Relaxed structures: Tl(0001) on MgF2(110) (rutile structure)

The metal film is strained to fit the substrate, and the learned potential PET-MAD placed it. DFT then relaxed the substrate's upper half and the film's two nearest planes, with the rest of the film rigid.

The interface (48 F, 24 Mg and 28 Tl atoms), relaxed in r2SCAN+rVV10:
100
Lattice="0 -6.0764 0 13.0228 -3.0382 0 0 0 30.9468" pbc="T T F"
F 3.257 -6.081 5.5
F 9.768 -6.081 5.5
F 3.257 -3.042 5.5
F 9.768 -3.042 5.5
Mg 9.77 -7.599 6.635
Mg 3.258 -4.561 6.635
Mg 9.77 -4.561 6.635
Mg 3.258 -1.523 6.635
F 7.742 -7.598 6.673
F 11.799 -7.599 6.669
F 1.23 -4.56 6.673
F 5.287 -4.56 6.669
F 7.742 -4.56 6.673
F 11.799 -4.56 6.669
F 1.23 -1.522 6.673
F 5.287 -1.522 6.669
Mg 6.514 -6.079 6.85
Mg 0.003 -3.041 6.85
Mg 6.514 -3.041 6.85
Mg 0.003 -0.003 6.85
F 3.258 -6.079 8.052
F 9.77 -6.079 8.052
F 3.258 -3.04 8.052
F 9.77 -3.04 8.052
F 6.512 -6.077 8.767
F 0.001 -3.039 8.767
F 6.512 -3.039 8.767
F 0.001 0 8.767
F 8.483 -7.596 10.04
F 11.052 -7.596 10.04
Mg 3.256 -6.076 10.04
Mg 9.767 -6.076 10.04
Mg 0 -4.557 10.04
F 1.971 -4.557 10.04
F 4.54 -4.557 10.04
Mg 6.511 -4.557 10.04
F 8.483 -4.557 10.04
F 11.052 -4.557 10.04
Mg 3.256 -3.038 10.04
Mg 9.767 -3.038 10.04
Mg 0 -1.519 10.04
F 1.971 -1.519 10.04
F 4.54 -1.519 10.04
Mg 6.511 -1.519 10.04
F 6.511 -6.076 11.331
F 0.003 -3.038 11.328
F 6.513 -3.039 11.319
F 13.02 -3.038 11.323
F 3.258 -6.077 12.013
F 9.768 -6.078 12.013
F 3.256 -3.039 12.014
F 9.769 -3.039 12.014
Mg 6.511 -6.079 13.288
Mg 0.008 -3.04 13.28
Mg 6.516 -3.039 13.259
Mg 13.018 -3.039 13.268
F 7.756 -7.601 13.381
Mg 9.769 -7.601 13.38
F 11.783 -7.594 13.387
F 1.245 -4.567 13.374
Mg 3.257 -4.556 13.379
F 5.272 -4.551 13.389
F 7.755 -4.556 13.383
Mg 9.769 -4.555 13.379
F 11.781 -4.562 13.378
F 1.244 -1.512 13.388
Mg 3.259 -1.521 13.379
F 5.269 -1.529 13.373
F 3.28 -6.076 14.546
F 9.758 -6.076 14.542
F 3.236 -3.038 14.553
F 9.777 -3.039 14.558
Tl 6.271 -6.669 16.918
Tl 0.674 -3.613 16.923
Tl 11.845 -3.642 16.942
Tl 8.113 -3.611 16.989
Tl 2.497 -6.649 17.112
Tl 4.428 -3.626 17.062
Tl 10.005 -6.668 17.165
Tl 2.537 -2.728 19.647
Tl 4.481 -5.765 19.651
Tl 0.655 -5.678 19.664
Tl 8.087 -5.707 19.65
Tl 11.937 -5.703 19.671
Tl 10.024 -2.751 19.662
Tl 6.307 -2.65 19.677
Tl 2.609 -6.651 22.15
Tl 6.33 -6.651 22.15
Tl 10.051 -6.651 22.15
Tl 0.749 -3.613 22.15
Tl 4.47 -3.613 22.15
Tl 8.191 -3.613 22.15
Tl 11.911 -3.613 22.15
Tl 0.749 -5.638 24.908
Tl 4.47 -5.638 24.908
Tl 8.191 -5.638 24.908
Tl 11.911 -5.638 24.908
Tl 2.609 -2.6 24.908
Tl 6.33 -2.6 24.908
Tl 10.051 -2.6 24.908

The strained film alone (28 Tl atoms), relaxed in r2SCAN+rVV10:
28
Lattice="0 -6.0764 0 13.0228 -3.0382 0 0 0 30.9468" pbc="T T F"
Tl 2.545 -6.661 17.025
Tl 6.27 -6.66 17.043
Tl 9.986 -6.667 17.016
Tl 0.678 -3.619 17.044
Tl 4.407 -3.624 17.032
Tl 8.129 -3.621 17.043
Tl 11.86 -3.622 17.049
Tl 0.715 -5.732 19.679
Tl 4.416 -5.729 19.671
Tl 8.157 -5.737 19.672
Tl 11.839 -5.738 19.678
Tl 2.55 -2.682 19.665
Tl 6.271 -2.691 19.679
Tl 9.999 -2.681 19.668
Tl 2.609 -6.651 22.15
Tl 6.33 -6.651 22.15
Tl 10.051 -6.651 22.15
Tl 0.749 -3.613 22.15
Tl 4.47 -3.613 22.15
Tl 8.191 -3.613 22.15
Tl 11.911 -3.613 22.15
Tl 0.749 -5.638 24.908
Tl 4.47 -5.638 24.908
Tl 8.191 -5.638 24.908
Tl 11.911 -5.638 24.908
Tl 2.609 -2.6 24.908
Tl 6.33 -2.6 24.908
Tl 10.051 -2.6 24.908

The substrate's slab alone (48 F and 24 Mg atoms), relaxed in r2SCAN+rVV10:
72
Lattice="0 -6.0764 0 13.0228 -3.0382 0 0 0 30.9468" pbc="T T F"
F 3.257 -6.081 5.5
F 9.768 -6.081 5.5
F 3.257 -3.042 5.5
F 9.768 -3.042 5.5
Mg 9.77 -7.599 6.635
Mg 3.258 -4.561 6.635
Mg 9.77 -4.561 6.635
Mg 3.258 -1.523 6.635
F 7.742 -7.598 6.673
F 11.799 -7.599 6.669
F 1.23 -4.56 6.673
F 5.287 -4.56 6.669
F 7.742 -4.56 6.673
F 11.799 -4.56 6.669
F 1.23 -1.522 6.673
F 5.287 -1.522 6.669
Mg 6.514 -6.079 6.85
Mg 0.003 -3.041 6.85
Mg 6.514 -3.041 6.85
Mg 0.003 -0.003 6.85
F 3.258 -6.079 8.052
F 9.77 -6.079 8.052
F 3.258 -3.04 8.052
F 9.77 -3.04 8.052
F 6.512 -6.077 8.767
F 0.001 -3.039 8.767
F 6.512 -3.039 8.767
F 0.001 0 8.767
F 8.483 -7.596 10.04
F 11.052 -7.596 10.04
Mg 3.256 -6.076 10.04
Mg 9.767 -6.076 10.04
Mg 0 -4.557 10.04
F 1.971 -4.557 10.04
F 4.54 -4.557 10.04
Mg 6.511 -4.557 10.04
F 8.483 -4.557 10.04
F 11.052 -4.557 10.04
Mg 3.256 -3.038 10.04
Mg 9.767 -3.038 10.04
Mg 0 -1.519 10.04
F 1.971 -1.519 10.04
F 4.54 -1.519 10.04
Mg 6.511 -1.519 10.04
F 6.512 -6.077 11.314
F 0 -3.039 11.314
F 6.512 -3.039 11.314
F 0 -0.001 11.314
F 3.258 -6.079 12.028
F 9.77 -6.079 12.028
F 3.258 -3.04 12.028
F 9.77 -3.04 12.028
Mg 6.515 -6.079 13.231
Mg 0.004 -3.041 13.231
Mg 6.515 -3.041 13.231
Mg 0.004 -0.003 13.231
F 7.743 -7.599 13.408
Mg 9.771 -7.6 13.445
F 11.8 -7.598 13.411
F 1.231 -4.56 13.408
Mg 3.26 -4.562 13.445
F 5.288 -4.56 13.411
F 7.743 -4.56 13.408
Mg 9.771 -4.561 13.445
F 11.8 -4.56 13.411
F 1.231 -1.522 13.408
Mg 3.26 -1.523 13.445
F 5.288 -1.522 13.411
F 3.258 -6.081 14.579
F 9.77 -6.081 14.579
F 3.258 -3.043 14.579
F 9.77 -3.043 14.579

The strained film alone (28 Tl atoms), relaxed in r2SCAN+rVV10:
28
Lattice="0 -6.0764 0 13.0228 -3.0382 0 0 0 30.9468" pbc="T T F"
Tl 6.247 -6.73 17.215
Tl 9.968 -6.729 17.215
Tl 0.666 -3.691 17.215
Tl 4.387 -3.691 17.215
Tl 8.108 -3.691 17.215
Tl 11.829 -3.691 17.215
Tl 2.527 -0.653 17.215
Tl 0.692 -5.731 19.841
Tl 4.413 -5.73 19.841
Tl 8.134 -5.731 19.841
Tl 11.855 -5.731 19.841
Tl 2.553 -2.692 19.841
Tl 6.273 -2.692 19.841
Tl 9.994 -2.692 19.841
Tl 6.305 -6.702 22.296
Tl 10.026 -6.702 22.296
Tl 0.724 -3.664 22.296
Tl 4.445 -3.664 22.296
Tl 8.166 -3.664 22.296
Tl 11.887 -3.664 22.296
Tl 2.585 -0.626 22.296
Tl 0.724 -5.689 25.054
Tl 4.445 -5.689 25.054
Tl 8.166 -5.689 25.054
Tl 11.887 -5.689 25.054
Tl 2.585 -2.651 25.054
Tl 6.305 -2.651 25.054
Tl 10.026 -2.651 25.054
